Relaxed crystal structures

Cu2ZnGeTe2Se2 (C2), relaxed in r2SCAN+rVV10:
{"group": "C2", "cell": {"a": 12.85, "b": 5.778, "c": 5.766, "beta": 116.17}, "sites": [["Cu", "4c", 0.2497, 0, 0.2781], ["Zn", "2a", 0, 0.4865, 0], ["Ge", "2b", 0, 0.0259, 0.5], ["Te", "4c", 0.1345, 0.7576, 0.8789], ["Se", "4c", 0.1277, 0.2523, 0.3783]]}

Cu2ZnGeTe2S2 (C2), relaxed in r2SCAN+rVV10:
{"group": "C2", "cell": {"a": 12.499, "b": 5.621, "c": 5.617, "beta": 115.83}, "sites": [["Cu", "4c", 0.2496, 0, 0.306], ["Zn", "2a", 0, 0.4711, 0], ["Ge", "2b", 0, 0.0365, 0.5], ["Te", "4c", 0.1366, 0.7587, 0.8809], ["S", "4c", 0.1243, 0.2513, 0.3777]]}

Cu2ZnSnTe2S2 (C2), relaxed in r2SCAN+rVV10:
{"group": "C2", "cell": {"a": 12.821, "b": 5.721, "c": 5.73, "beta": 116.29}, "sites": [["Cu", "4c", 0.2499, 0, 0.3037], ["Zn", "2a", 0, 0.465, 0], ["Sn", "2b", 0, 0.0306, 0.5], ["Te", "4c", 0.1403, 0.7388, 0.8989], ["S", "4c", 0.1306, 0.2588, 0.3704]]}
